Relaxed structures from a DFT study of one Cr atom on free-standing pristine monolayer 1T-PtS2

They can include metastable forms and reference structures, such as a clean host or a free molecule. Learned potentials proposed many of the starting structures, and made any amorphous part.

A slab (CrPt16S32, net moment 4 μB), relaxed in r2SCAN+rVV10:
49
Lattice="14.0943 0 0 -7.0471 12.206 0 0 0 16" pbc="T T F"
S 7.926 2.544 6.011
S 4.403 2.554 6.026
S 11.449 2.554 6.026
S 6.156 5.59 6.026
S 9.696 5.59 6.026
S 7.926 8.618 6.023
S -4.382 11.713 6.023
S -0.874 11.694 6.026
S 2.632 11.694 6.026
S 6.139 11.713 6.023
S 0.879 2.533 6.063
S -0.877 5.599 6.051
S 2.635 5.599 6.051
S 0.879 8.64 6.052
S -2.654 8.653 6.063
S 4.412 8.653 6.063
Pt 7.926 10.681 7.205
Pt 2.664 1.529 7.298
Pt 6.16 1.525 7.268
Pt 9.691 1.525 7.268
Pt 13.188 1.529 7.298
Pt 0.879 4.577 7.303
Pt 4.404 4.577 7.284
Pt 7.926 4.583 7.268
Pt 11.448 4.577 7.284
Pt -0.885 7.631 7.303
Pt 2.642 7.631 7.303
Pt 6.174 7.608 7.298
Pt 9.678 7.608 7.298
Pt -2.631 10.701 7.298
Pt 0.879 10.683 7.284
Pt 4.389 10.701 7.298
S 4.419 0.519 8.547
S 7.926 0.519 8.515
S 11.433 0.519 8.547
S -0.894 3.564 8.546
S 2.651 3.564 8.546
S 6.172 3.557 8.515
S 9.68 3.557 8.515
S -2.648 6.602 8.546
S 0.879 6.613 8.549
S 4.405 6.602 8.546
S 7.926 6.594 8.547
S -0.875 9.672 8.546
S 2.633 9.672 8.546
S 0.879 0.48 8.572
S -4.432 9.679 8.572
S 6.19 9.679 8.572
Cr 7.926 10.682 9.989

A slab (CrPt16S32, net moment 4 μB), relaxed in r2SCAN+rVV10:
49
Lattice="14.0943 0 0 -7.0471 12.206 0 0 0 16" pbc="T T F"
S 4.442 2.567 6.024
S 7.886 2.567 6.024
S 6.164 5.55 6.024
S 0.852 2.53 6.109
S 11.476 2.53 6.109
S -0.883 5.597 6.088
S 2.632 5.601 6.074
S 9.697 5.601 6.074
S -2.644 8.647 6.088
S 0.878 8.647 6.088
S 4.401 8.677 6.108
S 7.927 8.677 6.109
S -4.432 11.683 6.109
S -0.883 11.689 6.074
S 2.666 11.683 6.109
S 6.164 11.699 6.148
Pt 2.655 1.535 7.317
Pt 6.164 1.532 7.297
Pt 9.674 1.535 7.317
Pt 0.88 4.58 7.335
Pt 4.407 4.576 7.297
Pt 7.921 4.576 7.297
Pt 11.448 4.58 7.335
Pt -4.406 7.628 7.335
Pt -0.883 7.63 7.337
Pt 2.64 7.628 7.335
Pt 6.164 7.614 7.317
Pt -2.643 10.682 7.335
Pt 0.877 10.682 7.335
Pt -0.883 1.534 7.392
Pt -6.162 10.678 7.392
Pt 4.397 10.678 7.392
S 6.164 3.561 8.543
S 4.416 0.524 8.561
S 7.913 0.524 8.561
S -0.883 3.583 8.604
S 2.66 3.566 8.561
S 9.669 3.565 8.561
S -2.648 6.611 8.581
S 0.882 6.611 8.581
S 4.408 6.595 8.561
S 7.92 6.594 8.561
S -4.388 9.654 8.605
S -0.883 9.668 8.581
S 2.622 9.654 8.605
S 0.872 0.506 8.693
S 11.457 0.506 8.693
S 6.165 9.673 8.693
Cr 6.165 11.699 9.976

A slab (CrPt16S32), relaxed in r2SCAN+rVV10:
49
Lattice="14.0943 0 0 -7.0471 12.206 0 0 0 16" pbc="T T F"
Pt -5.865 10.39 6.296
S 7.819 8.192 6.465
S -4.203 11.949 6.615
S 9.69 5.559 6.831
S -2.687 8.678 6.8
S 7.93 2.519 6.862
S 11.498 2.509 6.907
S 4.357 2.558 6.916
S 6.107 5.547 6.863
S -0.89 5.6 6.885
S 2.616 5.598 6.926
S 4.378 8.645 6.861
S 0.864 8.654 6.868
S -0.884 11.707 6.854
S 2.671 11.683 6.881
S 6.236 11.685 6.85
S 0.868 2.565 6.955
Pt 9.624 7.641 8.007
Pt 6.154 1.528 8.117
Pt 9.701 1.512 8.125
Pt 7.914 4.562 8.09
Pt 11.436 4.579 8.118
Pt 2.619 7.647 8.137
Pt 6.145 7.602 8.057
Pt -0.925 7.657 8.093
Pt -2.695 10.716 8.053
Pt 0.872 10.691 8.108
Pt 4.437 10.66 8.126
Pt -0.848 1.53 8.219
Pt 2.621 1.556 8.189
Pt 0.854 4.606 8.18
Pt 4.377 4.585 8.172
Cr -6.272 10.993 8.619
S 7.913 6.614 9.292
S -2.711 6.663 9.321
S -4.448 9.673 9.324
S -0.946 9.692 9.325
S 4.399 0.499 9.368
S 7.921 0.514 9.354
S 11.457 0.483 9.397
S -0.924 3.598 9.42
S 6.167 3.559 9.375
S 9.673 3.56 9.353
S 0.832 6.662 9.385
S 4.395 6.654 9.398
S 6.164 9.607 9.405
S 2.637 9.685 9.366
S 2.617 3.588 9.453
S 0.892 0.765 9.704

A slab (CrPt16S32, net moment 2 μB), relaxed in r2SCAN+rVV10:
49
Lattice="14.0943 0 0 -7.0471 12.206 0 0 0 16" pbc="T T F"
S -4.17 11.835 6.129
S 0.877 2.538 6.343
S 4.448 2.576 6.299
S 7.973 2.571 6.349
S -2.651 8.649 6.343
S -0.832 11.722 6.299
S 11.478 2.534 6.387
S -0.883 5.595 6.362
S 2.641 5.606 6.372
S 6.191 5.649 6.389
S 9.693 5.625 6.387
S 0.889 8.642 6.372
S 7.854 8.644 6.436
S 6.126 11.638 6.436
S 2.701 11.695 6.389
S 4.395 8.642 6.482
Pt -6.049 10.751 7.418
Pt 2.701 1.551 7.539
Pt -2.594 10.721 7.539
Pt 6.202 1.549 7.56
Pt 9.709 1.534 7.622
Pt 13.215 1.512 7.627
Pt -2.638 4.582 7.616
Pt 0.878 4.571 7.605
Pt 4.414 4.582 7.594
Pt 7.943 4.594 7.623
Pt -0.89 7.633 7.605
Pt 9.677 7.64 7.628
Pt 0.888 10.69 7.594
Pt 2.617 7.616 7.663
Pt 6.128 7.613 7.742
Pt 4.37 10.658 7.742
S 0.944 0.491 8.796
S 4.445 0.534 8.787
S 7.931 0.519 8.839
S 2.654 3.556 8.838
S 6.175 3.561 8.839
S -4.391 9.73 8.796
S -0.881 9.679 8.838
S 11.459 0.526 8.917
S -0.874 3.559 8.86
S 9.697 3.567 8.871
S 4.343 6.54 8.928
S -2.642 6.622 8.86
S 0.846 6.593 8.872
S 7.944 6.612 8.917
S 2.548 9.649 8.928
S 5.671 9.379 9.319
Cr 7.566 10.474 9.871

A slab (CrPt16S32, net moment 2 μB), relaxed in r2SCAN+rVV10:
49
Lattice="14.0943 0 0 -7.0471 12.206 0 0 0 16" pbc="T T F"
S 7.902 8.385 6.129
S 7.901 2.5 6.35
S 6.134 5.55 6.299
S 9.668 5.551 6.299
S -2.674 8.663 6.343
S 4.382 8.663 6.343
S 4.345 2.505 6.39
S 11.457 2.505 6.389
S -0.899 5.6 6.372
S 2.607 5.6 6.372
S 0.854 8.658 6.362
S -0.93 11.69 6.388
S 2.638 11.69 6.387
S -4.463 11.774 6.435
S 6.173 11.773 6.434
S 0.855 2.564 6.482
Pt 7.902 10.554 7.415
Pt 6.149 7.576 7.538
Pt 9.654 7.576 7.539
Pt 6.134 1.516 7.623
Pt 9.668 1.516 7.623
Pt 7.901 4.545 7.56
Pt 4.38 4.577 7.595
Pt 11.422 4.577 7.594
Pt -0.914 7.645 7.605
Pt 2.622 7.645 7.605
Pt -2.684 10.697 7.628
Pt 0.854 10.684 7.616
Pt 4.392 10.697 7.627
Pt -0.904 1.577 7.741
Pt 2.612 1.578 7.742
Pt 0.854 4.616 7.663
S 6.145 3.563 8.84
S 9.658 3.563 8.84
S -2.681 6.614 8.838
S 4.389 6.615 8.838
S 7.901 6.575 8.787
S -4.48 9.629 8.796
S 6.189 9.629 8.794
S 4.387 0.505 8.917
S 7.901 0.509 8.871
S 11.416 0.505 8.916
S -0.941 3.659 8.927
S 2.649 3.66 8.928
S 0.854 6.662 8.871
S -0.913 9.668 8.86
S 2.622 9.668 8.859
S 0.853 1.089 9.318
Cr -6.193 11.108 9.871

A slab (CrPt16S32), relaxed in r2SCAN+rVV10:
49
Lattice="14.0943 0 0 -7.0471 12.206 0 0 0 16" pbc="T T F"
S 7.798 8.306 6.547
Pt -5.922 10.543 6.529
S -4.172 11.985 6.546
S 7.963 2.526 6.785
S 11.491 2.522 6.845
S 0.867 2.587 6.828
S 4.423 2.586 6.766
S -0.911 5.623 6.815
S 2.611 5.616 6.823
S 6.141 5.562 6.767
S 9.685 5.603 6.791
S 4.362 8.641 6.829
S -2.716 8.692 6.784
S 0.844 8.663 6.815
S -0.887 11.703 6.791
S 2.684 11.679 6.845
S 6.152 11.709 6.806
Pt 6.178 1.542 8.021
Pt 2.681 1.623 8.033
Pt 7.923 4.565 8.021
Pt 6.104 7.552 8.033
Pt -0.939 7.666 8.048
Pt 9.611 7.652 8.015
Pt -2.699 10.742 8.015
Pt -0.846 1.534 8.116
Pt 9.709 1.518 8.071
Pt 0.849 4.616 8.078
Pt 4.385 4.592 8.053
Pt 11.433 4.592 8.058
Pt 2.596 7.642 8.078
Pt 0.862 10.694 8.058
Pt 4.418 10.651 8.116
Cr 7.71 10.809 8.906
S 7.921 0.523 9.296
S 4.41 0.557 9.269
S -0.905 3.602 9.333
S 2.624 3.618 9.335
S 6.163 3.565 9.276
S 9.677 3.564 9.296
S 4.347 6.604 9.335
S 7.892 6.588 9.269
S -2.709 6.658 9.286
S 0.818 6.651 9.315
S -4.429 9.681 9.347
S -0.952 9.702 9.286
S 2.597 9.668 9.333
S 11.471 0.5 9.352
S 0.997 0.777 9.471
S 5.994 9.434 9.471
